Relaxed structures: I41/amd TiO2(101) on Fm-3m Na2Te(110)

4 cells of TiO2(101) on 2 of Na2Te(110), with [010] along [001]; the film is strained by −0.2% and −4.6% in the plane and +2.8% along its normal. The learned potential PET-MAD placed the film on the substrate, for up to three pairs of terminations. DFT then relaxed up to 6 Å on each side of the interface, with the rest of the substrate held and the rest of the film rigid, and the same atoms of each slab alone.

The interface (32 Na, 96 O, 16 Te and 48 Ti atoms), relaxed in r2SCAN+rVV10:
192
Lattice="0 7.2235 0 -10.2155 0 0 0 0 53.76" pbc="T T F"
Te -7.651 3.611 6.814
Te -2.543 3.611 6.814
Na -10.206 1.986 6.876
Na -5.098 1.986 6.876
Na -10.206 5.235 6.881
Na -5.099 5.235 6.881
Te -5.109 0.002 9.254
Te -0.001 0.002 9.254
Na -7.66 1.823 9.321
Na -2.553 1.823 9.321
Na -7.663 5.4 9.318
Na -2.555 5.4 9.318
Na -5.108 1.806 11.862
Na 0 1.806 11.862
Te -7.662 3.612 11.862
Te -2.554 3.612 11.862
Na -5.108 5.418 11.862
Na 0 5.418 11.862
Te -5.108 0 14.416
Te 0 0 14.416
Na -7.662 1.806 14.416
Na -2.554 1.806 14.416
Na -7.662 5.418 14.416
Na -2.554 5.418 14.416
Na -5.108 1.806 16.97
Na 0 1.806 16.97
Te -7.662 3.612 16.97
Te -2.554 3.612 16.97
Na -5.108 5.418 16.97
Na 0 5.418 16.97
Te -5.108 0 19.524
Te 0 0 19.524
Na -7.662 1.806 19.524
Na -2.554 1.806 19.524
Na -7.662 5.418 19.524
Na -2.554 5.418 19.524
Na -10.189 1.843 22.043
Na -5.169 1.804 22.048
Na -5.161 5.306 21.977
Te -2.551 3.61 22.063
Na -10.162 5.423 22.073
Te -7.679 3.579 22.167
Te -5.068 7.071 24.398
Te -0.002 0.089 24.529
Na -2.635 1.707 24.472
Na -2.527 5.488 24.532
Na -7.603 1.544 24.965
Na -7.666 5.173 24.956
O -7.306 3.214 26.594
O -2.314 1.508 26.668
O -2.24 4.955 26.684
O -7.423 6.74 26.67
O -10.194 3.159 27.078
O -5.095 4.971 27.137
O -5.152 1.427 27.239
Ti -5.674 6.805 27.226
Ti -0.6 1.348 27.281
Ti -5.68 3.2 27.478
Ti -0.595 4.941 27.491
O -0.138 6.745 27.611
O -8.872 1.364 28.096
Ti -3.314 1.396 28.245
Ti -8.416 3.148 28.175
O -8.876 4.938 28.168
Ti -3.332 4.998 28.221
O -3.799 6.804 28.164
O -3.844 3.203 28.313
Ti -8.418 6.771 28.276
O -1.482 1.436 28.964
O -6.615 3.193 28.997
O -1.501 4.795 29.027
O -6.562 6.782 28.964
O -3.627 1.335 30.234
O -8.744 3.142 30.211
O -3.628 5.044 30.236
O -8.727 6.782 30.228
Ti -1.846 1.353 30.911
Ti -6.934 6.775 30.893
O -6.483 1.366 31.008
Ti -6.979 3.162 30.96
O -6.487 4.962 31.019
Ti -1.859 4.965 30.967
O -1.36 6.766 30.965
O -1.395 3.155 31.09
O -10.198 1.351 31.778
O -5.082 3.166 31.767
O -10.193 4.967 31.775
O -5.109 6.777 31.799
Ti -4.623 1.355 31.888
Ti -9.731 3.161 31.888
Ti -4.623 4.967 31.888
Ti -9.731 6.773 31.888
O -2.838 1.343 32.586
O -7.945 3.149 32.586
O -2.838 4.955 32.586
O -7.945 6.761 32.586
O -5.008 1.369 33.829
O -10.116 3.175 33.829
O -5.008 4.981 33.829
O -10.116 6.786 33.829
Ti -3.224 1.357 34.523
Ti -8.331 3.163 34.523
Ti -3.224 4.969 34.523
Ti -8.331 6.775 34.523
O -7.881 1.356 34.657
O -2.774 3.162 34.657
O -7.881 4.968 34.657
O -2.774 6.774 34.657
O -1.359 1.356 35.375
O -6.467 3.162 35.375
O -1.359 4.968 35.375
O -6.467 6.774 35.375
Ti -6.019 1.355 35.504
Ti -0.911 3.161 35.504
Ti -6.019 4.967 35.504
Ti -0.911 6.773 35.504
O -4.233 1.343 36.202
O -9.341 3.149 36.202
O -4.233 4.955 36.202
O -9.341 6.761 36.202
O -6.404 1.369 37.445
O -1.296 3.175 37.445
O -6.404 4.981 37.445
O -1.296 6.786 37.445
Ti -4.619 1.357 38.139
Ti -9.727 3.163 38.139
Ti -4.619 4.969 38.139
Ti -9.727 6.775 38.139
O -9.277 1.356 38.273
O -4.169 3.162 38.273
O -9.277 4.968 38.273
O -4.169 6.774 38.273
O -2.755 1.356 38.991
O -7.863 3.162 38.991
O -2.755 4.968 38.991
O -7.863 6.774 38.991
Ti -7.415 1.355 39.12
Ti -2.307 3.161 39.12
Ti -7.415 4.967 39.12
Ti -2.307 6.773 39.12
O -5.628 1.343 39.818
O -0.521 3.149 39.818
O -5.628 4.955 39.818
O -0.521 6.761 39.818
O -7.799 1.369 41.061
O -2.692 3.175 41.061
O -7.799 4.981 41.061
O -2.692 6.786 41.061
Ti -6.014 1.357 41.755
Ti -0.907 3.163 41.755
Ti -6.014 4.969 41.755
Ti -0.907 6.775 41.755
O -0.457 1.356 41.889
O -5.565 3.162 41.889
O -0.457 4.968 41.889
O -5.565 6.774 41.889
O -4.147 1.358 42.606
O -9.255 3.164 42.606
O -4.147 4.97 42.606
O -9.255 6.775 42.606
Ti -8.777 1.357 42.693
Ti -3.669 3.163 42.693
Ti -8.777 4.969 42.693
Ti -3.669 6.774 42.693
O -7.034 1.355 43.419
O -1.926 3.16 43.419
O -7.034 4.966 43.419
O -1.926 6.772 43.419
O -9.208 1.355 44.644
O -4.1 3.161 44.644
O -9.208 4.967 44.644
O -4.1 6.773 44.644
O -1.762 1.355 45.414
O -6.87 3.161 45.414
O -1.762 4.966 45.414
O -6.87 6.772 45.414
Ti -7.374 1.355 45.484
Ti -2.267 3.161 45.484
Ti -7.374 4.966 45.484
Ti -2.267 6.772 45.484
Ti -10.098 1.356 46.205
Ti -4.99 3.161 46.205
Ti -10.098 4.967 46.205
Ti -4.99 6.773 46.205
O -5.565 1.356 46.523
O -0.457 3.162 46.523
O -5.565 4.968 46.523
O -0.457 6.774 46.523
O -8.449 1.356 46.976
O -3.341 3.162 46.976
O -8.449 4.968 46.976
O -3.341 6.774 46.976

The strained slab of I41/amd TiO2(101) alone (96 O and 48 Ti atoms), relaxed in r2SCAN+rVV10:
144
Lattice="0 7.2235 0 -10.2155 0 0 0 0 33.6" pbc="T T F"
O -2.211 1.346 6.64
O -7.318 3.152 6.64
O -2.21 4.958 6.64
O -7.318 6.763 6.64
O -5.099 1.345 7.116
O -10.207 3.15 7.116
O -5.099 4.956 7.116
O -10.207 6.762 7.116
Ti -0.574 1.344 7.409
Ti -5.681 3.15 7.41
Ti -0.574 4.956 7.41
Ti -5.681 6.762 7.41
Ti -3.289 1.345 8.138
Ti -8.397 3.151 8.137
Ti -3.289 4.957 8.137
Ti -8.397 6.763 8.137
O -8.887 1.345 8.201
O -3.78 3.151 8.201
O -8.888 4.957 8.201
O -3.78 6.762 8.201
O -1.456 1.341 8.974
O -6.564 3.147 8.973
O -1.456 4.953 8.973
O -6.564 6.759 8.973
O -3.633 1.346 10.206
O -8.741 3.152 10.206
O -3.633 4.958 10.206
O -8.741 6.764 10.206
Ti -1.887 1.342 10.931
Ti -6.995 3.147 10.931
Ti -1.888 4.953 10.931
Ti -6.995 6.759 10.931
O -6.503 1.341 10.994
O -1.395 3.147 10.994
O -6.503 4.953 10.994
O -1.395 6.759 10.994
O -0.004 1.343 11.777
O -5.111 3.149 11.777
O -0.004 4.955 11.777
O -5.111 6.761 11.777
Ti -4.644 1.342 11.866
Ti -9.752 3.148 11.866
Ti -4.644 4.954 11.866
Ti -9.752 6.759 11.866
O -2.858 1.33 12.564
O -7.966 3.136 12.564
O -2.858 4.942 12.564
O -7.966 6.747 12.564
O -5.029 1.355 13.807
O -10.137 3.161 13.807
O -5.029 4.967 13.807
O -10.137 6.773 13.807
Ti -3.244 1.344 14.501
Ti -8.352 3.15 14.501
Ti -3.244 4.956 14.501
Ti -8.352 6.761 14.501
O -7.902 1.343 14.635
O -2.795 3.149 14.635
O -7.902 4.955 14.635
O -2.795 6.76 14.635
O -1.38 1.343 15.353
O -6.488 3.149 15.353
O -1.38 4.955 15.353
O -6.488 6.761 15.353
Ti -6.04 1.342 15.482
Ti -0.932 3.148 15.482
Ti -6.04 4.954 15.482
Ti -0.932 6.759 15.482
O -4.254 1.33 16.18
O -9.362 3.136 16.18
O -4.254 4.942 16.18
O -9.362 6.747 16.18
O -6.425 1.355 17.423
O -1.317 3.161 17.423
O -6.425 4.967 17.423
O -1.317 6.773 17.423
Ti -4.64 1.344 18.117
Ti -9.748 3.15 18.117
Ti -4.64 4.956 18.117
Ti -9.748 6.761 18.117
O -9.298 1.343 18.251
O -4.19 3.149 18.251
O -9.298 4.955 18.251
O -4.19 6.76 18.251
O -2.776 1.343 18.969
O -7.883 3.149 18.969
O -2.776 4.955 18.969
O -7.883 6.761 18.969
Ti -7.435 1.342 19.098
Ti -2.328 3.148 19.098
Ti -7.435 4.954 19.098
Ti -2.328 6.759 19.098
O -5.649 1.33 19.796
O -0.542 3.136 19.796
O -5.649 4.942 19.796
O -0.542 6.747 19.796
O -7.82 1.355 21.039
O -2.712 3.161 21.039
O -7.82 4.967 21.039
O -2.712 6.773 21.039
Ti -6.035 1.344 21.733
Ti -0.928 3.15 21.733
Ti -6.035 4.956 21.733
Ti -0.928 6.761 21.733
O -0.478 1.343 21.867
O -5.585 3.149 21.867
O -0.478 4.955 21.867
O -5.585 6.76 21.867
O -4.168 1.345 22.584
O -9.275 3.15 22.584
O -4.168 4.956 22.584
O -9.275 6.762 22.584
Ti -8.798 1.344 22.671
Ti -3.69 3.149 22.671
Ti -8.798 4.955 22.671
Ti -3.69 6.761 22.671
O -7.055 1.341 23.398
O -1.947 3.147 23.398
O -7.055 4.953 23.398
O -1.947 6.759 23.398
O -9.229 1.342 24.622
O -4.121 3.148 24.622
O -9.229 4.953 24.622
O -4.121 6.759 24.622
O -1.783 1.341 25.392
O -6.891 3.147 25.392
O -1.783 4.953 25.392
O -6.891 6.759 25.392
Ti -7.395 1.341 25.462
Ti -2.287 3.147 25.462
Ti -7.395 4.953 25.462
Ti -2.287 6.759 25.462
Ti -10.119 1.342 26.183
Ti -5.011 3.148 26.183
Ti -10.119 4.954 26.183
Ti -5.011 6.76 26.183
O -5.586 1.343 26.501
O -0.478 3.149 26.501
O -5.586 4.954 26.501
O -0.478 6.76 26.501
O -8.47 1.343 26.954
O -3.362 3.149 26.954
O -8.47 4.955 26.954
O -3.362 6.761 26.954
